Relaxed structures from a DFT study of these cases:
- an O vacancy with added N near the interface of amorphous Al2O3 on amorphous In3GaZn2O8
- an O vacancy near the interface of amorphous Al2O3 on amorphous In3GaZn2O8

They can include metastable forms and reference structures, such as a clean host or a free molecule. Learned potentials proposed many of the starting structures, and made any amorphous part.

A periodic cell (Al52Ga10In30NO157Zn20, charge +2, net moment 1 μB), relaxed in HSE06:
270
Lattice="11 0 0 0 11 0 0 0 26.1985" pbc="T T T"
O 0.351 10.078 0.209
O 7.594 9.429 0.257
In 8.323 3.531 0.45
In 2.613 3.786 0.575
Zn 6.924 0.18 0.656
Zn 3.612 0.387 0.681
O 5.603 7.187 0.66
Ga 5.78 5.306 1.022
O 6.069 3.218 1.103
In 3.521 7.502 1.113
O 1.355 7.726 1.147
In 9.44 9.117 1.082
O 9.201 5.213 1.212
In 0.115 6.017 1.316
O 3.905 5.231 1.44
Zn 0.116 2.482 1.594
O 3.329 9.728 1.677
O 3.355 2.05 1.819
O 9.257 2.317 1.859
Zn 1.422 9.83 1.893
O 1.12 4.057 2.203
O 5.94 0.021 2.373
O 9.487 7.558 2.513
O 0.94 0.904 2.56
In 5.543 2.008 2.609
O 8.993 10.502 2.632
O 6.457 5.531 2.809
Zn 8.451 5.807 2.933
O 4.104 7.445 3.166
Zn 4.154 4.738 3.329
Ga 10.479 0.155 3.461
Ga 2.494 1.68 3.452
In 4.268 9.592 3.538
O 0.799 6.552 3.555
Zn 8.973 2.644 3.726
O 0.463 9.53 3.654
Ga 10.557 7.865 3.939
O 7.247 1.867 4.009
O 4.592 3.031 4.048
O 9.595 4.443 4.148
In 7.306 10.688 4.118
In 0.768 4.548 4.244
O 3.344 0.295 4.344
Zn 2.581 7.033 4.327
In 6.009 6.977 4.345
O 6.063 9.04 4.336
O 2.948 5.194 4.738
O 1.699 2.676 4.792
O 10.141 1.243 4.895
O 8.049 6.739 4.971
O 2.92 8.677 5.322
Zn 1.197 9.444 5.528
In 5.969 2.542 5.599
O 8.608 9.902 5.583
O 10.649 8.04 5.774
O 6.138 0.48 5.997
O 6.747 4.339 6.014
In 8.744 4.934 5.99
Zn 4.066 0.446 6.13
O 5.109 6.774 6.234
Zn 0.88 1.789 6.285
O 0.761 4.924 6.351
In 2.725 4.075 6.494
O 4.105 2.373 6.626
In 8.53 8.068 6.574
In 9.543 0.282 6.72
O 0.636 10.723 6.922
Zn 0.327 6.63 7.038
N 8.979 3.083 7.134
In 3.926 8.187 7.136
O 10.115 2.406 7.313
Zn 5.713 5.292 7.316
O 9.332 6.294 7.533
O 4.221 10.227 7.634
O 1.766 2.618 7.833
O 1.678 7.863 7.85
O 7.048 8.652 7.892
In 6.389 10.716 7.967
O 3.99 4.654 8.167
O 8.355 0.484 8.368
Ga 0.817 9.492 8.355
In 3.868 2.465 8.71
O 5.913 1.703 8.842
In 7.709 2.774 8.897
O 10.09 9.182 8.903
O 6.762 4.792 8.953
Zn 8.607 5.555 9.239
O 4.339 7.942 9.201
In 0.296 3.036 9.288
O 9.415 3.834 9.815
Zn 2.191 7.492 9.816
In 6.521 8.08 9.83
O 1.817 9.614 9.884
In 3.957 10.007 9.882
O 3.33 0.97 9.992
O 10.908 1.106 9.973
In 4.726 5.184 10.106
O 6.086 10.127 10.099
In 9.193 0.038 10.256
O 1.817 3.793 10.429
O 8.445 7.16 10.376
Ga 10.077 8.048 10.403
O 0.449 6.888 10.622
Zn 1.552 0.439 10.652
O 4.559 3.213 10.702
Zn 5.864 1.582 10.882
O 7.929 1.672 10.857
O 3.138 6.337 11.067
O 5.942 6.498 11.134
Ga 2.96 2.853 11.642
O 9.766 9.502 11.58
In 1.356 5.352 11.894
In 9.061 2.979 12.023
O 3.719 9.518 12.024
Zn 7.788 6.457 12.176
O 2.022 1.391 12.263
In 4.453 7.463 12.323
O 10.792 3.947 12.439
O 7.868 4.594 12.64
O 5.331 1.201 12.681
O 6.205 8.524 12.738
O 2.899 4.189 12.875
Zn 5.486 10.312 12.862
O 9.993 1.364 13.261
Ga 9.889 8.973 13.361
O 8.664 7.585 13.531
Ga 0.807 1.45 13.607
O 0.597 8.385 13.743
In 2.437 9.427 13.665
O 0.81 5.691 13.989
O 3.374 7.513 14.021
Ga 5.897 2.031 14.197
Al 10.916 4.22 14.168
O 5.659 3.868 14.278
Al 7.476 4.239 14.325
O 7.723 2.42 14.364
Zn 3.834 4.472 14.438
O 1.351 10.969 14.544
In 7.099 8.504 14.627
O 0.913 2.89 14.734
O 6.347 10.463 14.692
O 9.412 9.952 14.862
O 9.402 4.498 15.042
Al 0.714 7.096 14.962
In 9.127 1.087 15.216
O 7.249 5.715 15.388
O 3.051 9.387 15.716
O 5.257 1.586 15.924
O 4.036 5.786 15.939
O 10.178 7.27 15.873
Al 3.616 7.639 15.874
Al 8.947 5.983 15.968
O 5.6 7.696 15.968
O 1.897 6.878 16.211
Al 6.139 0.075 16.309
O 3.007 3.541 16.274
Al 9.751 8.975 16.343
Al 1.819 10.541 16.259
Al 5.746 5.879 16.436
Al 1.212 2.656 16.503
O 8.059 8.49 16.637
O 10.368 2.084 16.67
Al 2.361 5.204 16.712
O 7.817 0.435 16.787
O 2.048 1.159 16.866
O 0.29 9.734 16.927
Al 4.543 2.886 16.952
O 0.639 4.332 17.025
O 5.729 4.2 17.241
Al 9.769 3.601 17.397
O 5.488 9.865 17.409
O 8.885 5.186 17.547
Al 6.522 8.296 17.511
O 8.036 2.915 17.828
O 3.829 7.776 17.866
O 6.609 6.435 17.986
Al 7.26 4.484 18.125
O 2.586 10.287 18.21
Al 7.911 1.26 18.344
Al 4.074 9.426 18.35
O 4.201 2.05 18.443
O 2.532 5.325 18.456
Al 2.542 1.158 18.696
Al 0.831 9.643 18.661
O 1.419 2.595 18.786
Al 2.692 6.985 18.956
Al 1.093 4.395 19.085
O 6.465 0.646 19.166
O 10.2 3.523 19.184
O 1.319 8.032 19.17
O 10.14 9.12 19.249
O 6.805 8.58 19.261
O 9.325 0.914 19.353
O 0.776 0.226 19.549
Al 10.882 1.877 19.528
O 0.036 5.785 19.457
Al 7.207 6.853 19.703
O 7.489 4.788 19.877
Al 9.425 5.081 19.949
Al 10.656 7.474 19.909
Al 5.068 1.593 19.957
O 8.918 6.85 20.033
O 4.521 9.41 20.142
Al 9.474 10.383 20.243
Al 6.37 10.047 20.287
O 3.345 0.927 20.392
O 3.428 6.822 20.546
O 1.849 4.338 20.886
O 5.931 6.45 20.892
O 5.902 2.893 20.954
O 7.967 10.251 21.059
O 0.444 1.923 21.26
Al 6.135 4.694 21.313
Al 4.817 7.822 21.291
Al 0.942 0.207 21.433
O 5.567 0.429 21.387
Al 3.786 10.535 21.461
O 9.818 4.681 21.63
Al 2.938 5.534 21.633
O 0.141 7.47 21.624
O 2.08 9.858 21.557
O 10.404 10.419 21.72
O 6.145 8.857 21.982
Al 1.38 3.117 22.057
O 4.361 4.628 22.218
Al 6.515 1.746 22.266
Al 1.694 8.174 22.385
Al 0.1 5.785 22.504
O 3.612 8.275 22.592
Al 7.561 9.607 22.642
O 8.174 2.323 22.689
O 7.177 4.879 22.826
O 1.87 6.323 22.793
O 2.763 2.435 22.996
Al 8.814 4.121 22.975
O 0.624 4.051 23.294
O 3.972 10.935 23.276
O 0.987 0.433 23.416
Al 10.449 10.014 23.413
Al 4.148 3.42 23.488
O 8.973 8.922 23.474
O 7.054 0.113 23.575
O 5.603 2.418 23.669
Al 2.626 0.868 23.834
O 9.836 5.913 23.777
O 0.73 8.816 23.873
Al 8.52 1.491 24.238
Al 6.554 5.777 24.229
O 5.013 6.474 24.16
Al 4.135 7.933 24.215
Al 5.413 10.822 24.296
Al 9.254 7.404 24.412
O 9.819 0.325 24.56
O 9.324 3.405 24.621
O 7.562 7.121 24.836
O 5.381 9.131 24.826
Al 0.068 3.833 24.912
Al 0.512 0.616 25.325
O 4.045 3.428 25.275
O 2.822 8.067 25.366
O 2.325 0.633 25.509
Al 5.738 2.638 25.543
O 6.624 4.628 25.577
Al 1.024 8.416 25.624
O 7.505 1.805 25.674
O 5.22 0.792 25.788
O 0.424 2.33 25.839
O 10.258 7.755 25.833
Al 6.541 8.202 25.799
O 1.013 4.937 25.911

A periodic cell (Al52Ga10In30NO157Zn20, charge +2, net moment 1 μB), relaxed in HSE06:
270
Lattice="11 0 0 0 11 0 0 0 26.1985" pbc="T T T"
O 7.581 9.423 0.245
O 0.345 10.063 0.199
In 8.319 3.53 0.436
In 2.612 3.768 0.584
Zn 6.921 0.174 0.667
Zn 3.606 0.378 0.681
O 5.599 7.179 0.661
Ga 5.778 5.297 1.026
O 6.05 3.213 1.101
In 3.518 7.492 1.106
O 1.349 7.715 1.146
In 9.426 9.091 1.065
O 9.215 5.194 1.222
In 0.124 5.998 1.331
O 3.898 5.228 1.438
Zn 0.104 2.471 1.585
O 3.32 9.714 1.671
O 3.342 2.038 1.841
O 9.245 2.314 1.842
Zn 1.412 9.804 1.884
O 1.119 4.027 2.223
O 5.918 0.015 2.374
O 0.928 0.877 2.537
O 9.479 7.544 2.513
In 5.513 2.006 2.61
O 8.967 10.478 2.598
O 6.474 5.541 2.807
Zn 8.455 5.799 2.928
O 4.105 7.436 3.163
Zn 4.134 4.754 3.328
Ga 10.451 0.137 3.422
Ga 2.448 1.645 3.457
In 4.279 9.594 3.52
O 0.786 6.523 3.554
O 0.445 9.517 3.645
Zn 8.964 2.64 3.712
Ga 10.551 7.847 3.937
O 7.231 1.862 3.976
O 4.638 3.086 4.056
In 7.316 10.692 4.12
O 9.584 4.435 4.19
O 3.361 0.293 4.339
In 0.765 4.511 4.265
Zn 2.573 7.024 4.317
In 6.024 6.992 4.331
O 6.068 9.049 4.339
O 2.918 5.181 4.74
O 10.075 1.265 4.794
O 1.685 2.624 4.829
O 8.055 6.764 4.991
O 2.924 8.66 5.314
Zn 1.203 9.434 5.509
In 6.005 2.541 5.584
O 8.644 9.936 5.594
O 10.661 8.015 5.773
O 6.175 0.477 5.994
In 8.763 4.978 6.008
Zn 4.102 0.447 6.12
O 6.841 4.281 6.115
O 5.125 6.757 6.214
Zn 0.954 1.738 6.389
O 0.75 4.892 6.371
In 2.747 4.058 6.495
O 4.16 2.374 6.611
In 8.571 8.103 6.587
In 9.559 0.397 6.66
O 0.662 10.704 6.896
Zn 0.356 6.614 7.041
O 9.026 3.002 7.054
In 3.946 8.181 7.12
Zn 5.734 5.293 7.315
N 10.213 2.481 7.412
O 9.349 6.28 7.549
O 4.255 10.22 7.618
O 1.877 2.611 7.866
O 1.68 7.856 7.854
O 7.089 8.673 7.902
In 6.429 10.733 7.965
O 4.011 4.67 8.151
Ga 0.816 9.495 8.341
O 8.386 0.586 8.35
In 3.908 2.461 8.701
O 5.951 1.728 8.833
In 7.727 2.804 8.947
O 10.088 9.198 8.904
O 6.769 4.799 8.957
O 4.369 7.931 9.18
In 0.278 3.067 9.265
Zn 8.597 5.577 9.268
Zn 2.172 7.502 9.815
In 6.53 8.092 9.834
O 9.346 3.851 9.862
O 1.828 9.623 9.863
In 3.97 9.989 9.862
O 3.393 0.957 9.997
O 10.936 1.123 9.991
In 4.708 5.208 10.093
O 6.101 10.143 10.088
In 9.22 0.064 10.245
O 1.772 3.832 10.432
O 8.441 7.182 10.389
Ga 10.071 8.073 10.411
Zn 1.594 0.462 10.632
O 0.433 6.904 10.63
O 4.542 3.233 10.69
Zn 5.846 1.56 10.877
O 7.926 1.655 10.886
O 3.124 6.359 11.059
O 5.938 6.502 11.131
Ga 2.94 2.899 11.63
O 9.767 9.521 11.585
In 1.33 5.376 11.905
In 9.046 2.981 12.047
O 3.721 9.515 12.014
Zn 7.782 6.466 12.188
O 2.031 1.423 12.252
In 4.452 7.462 12.323
O 10.772 3.963 12.459
O 5.333 1.202 12.683
O 7.865 4.61 12.666
O 6.205 8.525 12.737
O 2.897 4.229 12.867
Zn 5.483 10.313 12.863
O 9.998 1.369 13.271
Ga 9.888 8.987 13.363
O 8.666 7.597 13.536
Ga 0.815 1.463 13.597
O 0.594 8.393 13.749
In 2.438 9.428 13.658
O 0.799 5.7 14.003
O 3.373 7.516 14.02
Ga 5.897 2.031 14.197
Al 10.91 4.226 14.187
O 5.652 3.868 14.291
Al 7.465 4.243 14.342
O 7.723 2.426 14.364
Zn 3.829 4.477 14.439
O 1.361 10.978 14.531
In 7.098 8.51 14.629
O 0.919 2.896 14.735
O 6.343 10.465 14.693
O 9.409 9.959 14.867
Al 0.708 7.107 14.972
O 9.406 4.492 15.087
In 9.133 1.093 15.219
O 7.25 5.718 15.402
O 3.051 9.392 15.712
O 5.259 1.589 15.926
O 4.033 5.792 15.94
O 10.175 7.278 15.885
Al 3.615 7.645 15.873
Al 8.943 5.993 15.989
O 5.599 7.701 15.968
O 1.896 6.888 16.215
Al 1.82 10.547 16.248
Al 6.138 0.079 16.311
O 3.008 3.547 16.273
Al 9.748 8.984 16.349
Al 5.74 5.885 16.443
Al 1.214 2.66 16.506
O 8.056 8.492 16.64
O 10.372 2.087 16.673
Al 2.36 5.21 16.711
O 7.818 0.439 16.786
O 2.053 1.162 16.86
Al 4.543 2.89 16.95
O 0.292 9.742 16.921
O 0.639 4.339 17.02
O 5.724 4.206 17.246
Al 9.768 3.613 17.38
O 5.487 9.87 17.411
Al 6.518 8.301 17.513
O 8.884 5.199 17.57
O 8.034 2.923 17.817
O 3.829 7.78 17.867
O 6.602 6.441 17.99
Al 7.256 4.488 18.129
O 2.586 10.291 18.208
Al 7.91 1.269 18.34
Al 4.072 9.43 18.35
O 4.199 2.054 18.44
O 2.529 5.329 18.455
Al 2.542 1.161 18.691
Al 0.83 9.648 18.654
O 1.419 2.598 18.776
Al 2.688 6.989 18.953
Al 1.088 4.398 19.081
O 6.464 0.654 19.164
O 10.2 3.527 19.173
O 1.316 8.038 19.167
O 10.136 9.124 19.238
O 6.803 8.585 19.263
O 9.322 0.92 19.35
O 0.773 0.23 19.543
Al 10.879 1.881 19.519
O 0.035 5.79 19.454
Al 7.203 6.858 19.705
O 7.483 4.79 19.879
Al 9.422 5.084 19.938
Al 10.652 7.478 19.904
Al 5.065 1.599 19.954
O 8.915 6.853 20.033
O 4.518 9.415 20.142
Al 9.471 10.386 20.236
Al 6.367 10.053 20.285
O 3.342 0.932 20.389
O 3.424 6.825 20.543
O 1.844 4.338 20.883
O 5.928 6.454 20.894
O 5.897 2.898 20.953
O 7.965 10.255 21.056
O 0.442 1.923 21.254
Al 6.133 4.697 21.313
Al 4.813 7.825 21.288
Al 0.94 0.208 21.426
O 5.565 0.434 21.385
Al 3.784 10.541 21.458
O 9.816 4.676 21.62
Al 2.934 5.534 21.629
O 0.138 7.472 21.619
O 2.08 9.86 21.554
O 10.403 10.418 21.713
O 6.139 8.861 21.982
Al 1.375 3.118 22.055
O 4.356 4.63 22.218
Al 6.509 1.754 22.264
Al 1.691 8.173 22.379
Al 0.095 5.784 22.493
O 3.606 8.27 22.591
Al 7.559 9.607 22.638
O 8.169 2.321 22.691
O 7.174 4.876 22.826
O 1.864 6.32 22.788
O 2.757 2.435 22.997
Al 8.816 4.124 22.974
O 0.619 4.05 23.293
O 3.969 10.936 23.273
O 0.983 0.43 23.414
Al 10.447 10.012 23.405
Al 4.141 3.421 23.489
O 8.971 8.919 23.465
O 7.051 0.109 23.577
O 5.597 2.419 23.669
Al 2.621 0.866 23.833
O 9.824 5.909 23.762
O 0.727 8.813 23.867
Al 8.504 1.474 24.234
Al 6.551 5.772 24.229
O 5.008 6.466 24.168
Al 4.125 7.923 24.212
Al 5.407 10.815 24.296
Al 9.247 7.4 24.399
O 9.813 0.318 24.555
O 9.323 3.406 24.621
O 7.557 7.119 24.829
O 5.366 9.124 24.825
Al 0.067 3.823 24.912
Al 0.506 0.605 25.321
O 4.038 3.421 25.278
O 2.812 8.052 25.363
O 2.321 0.627 25.508
Al 5.73 2.626 25.544
O 6.629 4.629 25.581
Al 1.015 8.405 25.617
O 7.496 1.799 25.672
O 5.212 0.785 25.789
O 0.422 2.318 25.835
O 10.252 7.741 25.822
Al 6.529 8.195 25.792
O 1.012 4.918 25.923

A periodic cell (Al52Ga10In30NO157Zn20, charge +1), relaxed in HSE06:
270
Lattice="11 0 0 0 11 0 0 0 26.1985" pbc="T T T"
O 7.614 9.419 0.232
O 0.374 10.063 0.201
In 8.31 3.59 0.439
Zn 6.997 0.203 0.584
In 2.623 3.733 0.604
Zn 3.644 0.334 0.681
O 5.582 7.187 0.659
Ga 5.752 5.307 1.026
O 6.042 3.216 1.082
In 3.494 7.503 1.145
O 1.331 7.669 1.131
In 9.461 9.08 1.064
O 9.195 5.261 1.228
In 0.153 5.94 1.354
O 3.889 5.203 1.454
Zn 0.104 2.425 1.62
O 3.313 9.711 1.733
O 3.321 1.994 1.8
O 9.226 2.367 1.823
Zn 1.418 9.962 1.905
O 1.095 4.018 2.231
O 5.972 0.002 2.255
O 9.033 10.55 2.519
O 0.936 0.9 2.615
In 5.529 1.968 2.559
O 9.41 7.599 2.561
O 6.415 5.5 2.818
Zn 8.436 5.82 2.979
O 4.075 7.401 3.185
Zn 4.189 4.697 3.353
Ga 10.456 0.136 3.518
Ga 2.553 1.725 3.535
O 0.76 6.501 3.554
O 0.449 9.515 3.635
Zn 8.887 2.686 3.68
In 4.138 9.533 3.668
Ga 10.552 7.852 3.933
In 7.331 10.583 3.908
O 7.179 1.816 3.958
O 4.437 2.882 4
O 9.522 4.462 4.175
In 0.692 4.493 4.285
O 6.014 9.056 4.325
O 3.283 0.269 4.434
Zn 2.558 6.933 4.353
In 5.99 6.973 4.36
O 2.948 5.107 4.737
O 10.079 1.341 4.829
O 1.626 2.633 4.875
O 8.004 6.735 5.006
O 2.885 8.601 5.311
O 8.737 9.971 5.392
Zn 1.157 9.43 5.505
In 5.829 2.419 5.587
O 10.664 8.043 5.769
O 6.587 4.277 5.882
In 8.616 4.863 6.052
O 6.575 0.564 6.151
O 5.069 6.766 6.22
Zn 3.326 0.391 6.401
In 8.704 0.839 6.382
Zn 0.65 1.729 6.362
O 0.764 4.951 6.356
In 2.655 3.982 6.495
In 8.569 8.177 6.521
O 4.037 2.216 6.642
O 1.216 10.76 6.9
N 8.83 2.933 7.019
Zn 0.288 6.631 7.061
In 3.885 8.147 7.149
Zn 5.664 5.249 7.253
O 10.184 2.534 7.425
O 9.303 6.317 7.504
O 4.226 10.191 7.634
O 1.784 2.578 7.87
O 1.691 7.843 7.869
O 7.073 8.679 7.854
O 3.964 4.611 8.133
In 6.328 10.728 8.062
Ga 0.897 9.551 8.307
O 8.33 0.455 8.397
In 3.856 2.47 8.739
O 5.898 1.748 8.903
In 7.731 2.799 8.882
O 6.724 4.853 8.9
O 10.18 9.217 8.884
In 0.241 3.083 9.238
Zn 8.587 5.591 9.207
O 4.372 7.873 9.187
Zn 2.141 7.489 9.828
In 6.534 8.033 9.765
O 9.363 3.903 9.874
O 1.826 9.613 9.903
In 3.946 9.962 9.909
O 3.355 0.937 9.99
In 4.702 5.236 10.049
O 10.909 1.211 10.126
O 6.057 10.057 10.132
In 9.242 0.06 10.191
O 1.741 3.844 10.444
O 8.453 7.189 10.371
Ga 10.086 8.09 10.375
Zn 1.573 0.482 10.643
O 4.511 3.272 10.721
O 0.422 6.902 10.658
Zn 5.868 1.679 10.913
O 7.935 1.697 10.869
O 3.119 6.358 11.07
O 5.951 6.487 11.142
Ga 2.906 2.932 11.643
O 9.772 9.524 11.572
In 1.309 5.386 11.922
In 9.092 3.004 11.989
O 3.737 9.504 12.041
Zn 7.797 6.47 12.176
O 2.057 1.428 12.279
In 4.463 7.445 12.329
O 10.783 3.97 12.518
O 5.368 1.193 12.687
O 7.923 4.62 12.722
O 6.206 8.502 12.78
Zn 5.525 10.303 12.82
O 2.864 4.245 12.898
O 10.01 1.396 13.306
Ga 9.899 8.983 13.345
O 8.683 7.592 13.542
Ga 0.829 1.469 13.611
In 2.45 9.424 13.664
O 0.602 8.396 13.768
O 0.794 5.703 14.039
O 3.379 7.51 14.029
Ga 5.91 1.995 14.219
Al 10.935 4.215 14.244
O 5.638 3.842 14.286
O 7.719 2.428 14.435
Al 7.428 4.219 14.354
Zn 3.824 4.463 14.449
O 1.373 10.974 14.537
In 7.126 8.53 14.635
O 6.365 10.488 14.696
O 0.952 2.886 14.771
O 9.413 9.951 14.863
Al 0.719 7.114 14.994
In 9.159 1.096 15.231
O 9.489 4.443 15.263
O 7.278 5.679 15.434
O 3.07 9.392 15.721
O 4.048 5.792 15.944
O 10.188 7.28 15.912
Al 3.631 7.644 15.871
O 5.27 1.582 15.952
Al 8.958 5.998 16.04
O 5.621 7.694 15.969
O 1.914 6.896 16.233
Al 1.837 10.548 16.246
Al 6.164 0.078 16.323
O 3.031 3.549 16.29
Al 9.76 8.99 16.348
Al 1.244 2.654 16.542
Al 5.752 5.884 16.453
O 8.071 8.486 16.649
O 10.406 2.07 16.708
Al 2.382 5.214 16.717
O 7.846 0.428 16.798
O 2.093 1.155 16.863
O 0.306 9.748 16.92
Al 4.558 2.888 16.965
O 0.675 4.351 17.028
Al 9.781 3.645 17.303
O 5.731 4.209 17.262
O 5.503 9.866 17.413
Al 6.529 8.297 17.516
O 8.898 5.233 17.64
O 8.049 2.937 17.787
O 3.848 7.778 17.871
O 6.606 6.445 17.999
Al 7.265 4.489 18.139
O 2.602 10.289 18.22
Al 7.928 1.288 18.334
Al 4.086 9.428 18.348
O 4.213 2.059 18.457
O 2.551 5.334 18.463
Al 2.559 1.159 18.696
Al 0.843 9.656 18.653
O 1.441 2.604 18.754
Al 2.696 6.996 18.953
O 10.223 3.543 19.134
Al 1.09 4.408 19.06
O 6.48 0.668 19.154
O 1.327 8.048 19.166
O 10.146 9.138 19.237
O 6.812 8.588 19.264
O 9.33 0.937 19.354
O 0.054 5.811 19.442
O 0.783 0.242 19.53
Al 10.888 1.897 19.487
Al 7.21 6.862 19.712
O 7.483 4.793 19.886
Al 9.435 5.094 19.889
Al 10.659 7.491 19.901
Al 5.083 1.605 19.964
O 8.923 6.864 20.028
O 4.527 9.418 20.14
Al 9.48 10.402 20.234
Al 6.376 10.06 20.277
O 3.344 0.942 20.398
O 3.427 6.838 20.547
O 1.845 4.347 20.876
O 5.933 6.459 20.898
O 5.917 2.895 20.963
O 7.974 10.262 21.049
O 0.452 1.936 21.23
Al 6.144 4.697 21.314
Al 4.819 7.83 21.296
Al 0.953 0.223 21.416
O 5.575 0.435 21.372
O 2.085 9.863 21.543
Al 3.791 10.545 21.451
O 9.831 4.692 21.584
Al 2.936 5.54 21.622
O 0.142 7.489 21.617
O 10.415 10.434 21.708
Al 1.377 3.126 22.046
O 6.147 8.865 21.979
O 4.359 4.635 22.204
Al 6.536 1.742 22.28
Al 1.698 8.184 22.38
Al 0.093 5.794 22.471
O 3.61 8.276 22.601
Al 7.561 9.624 22.633
O 8.194 2.349 22.686
O 7.182 4.893 22.826
O 1.86 6.323 22.782
O 2.76 2.452 22.995
Al 8.842 4.178 22.963
O 0.605 4.048 23.285
O 3.977 10.943 23.257
O 1 0.449 23.401
Al 10.452 10.019 23.398
O 7.035 0.122 23.547
Al 4.15 3.434 23.483
O 8.975 8.932 23.452
O 5.609 2.441 23.658
O 9.79 5.915 23.722
Al 2.639 0.879 23.828
O 0.741 8.829 23.868
Al 8.589 1.572 24.244
Al 6.547 5.786 24.225
O 4.997 6.461 24.156
Al 4.127 7.925 24.226
Al 5.412 10.811 24.28
Al 9.236 7.41 24.387
O 9.832 0.335 24.547
O 9.348 3.409 24.617
O 7.547 7.135 24.821
O 5.373 9.126 24.826
Al 0.101 3.787 24.916
Al 0.535 0.589 25.316
O 4.045 3.427 25.269
O 2.822 8.071 25.38
O 2.35 0.605 25.5
Al 5.731 2.626 25.527
O 7.516 1.833 25.647
O 6.635 4.655 25.585
Al 1.022 8.399 25.629
O 5.224 0.792 25.76
O 0.434 2.291 25.848
O 10.251 7.758 25.792
Al 6.533 8.205 25.808
O 1.032 4.886 25.919
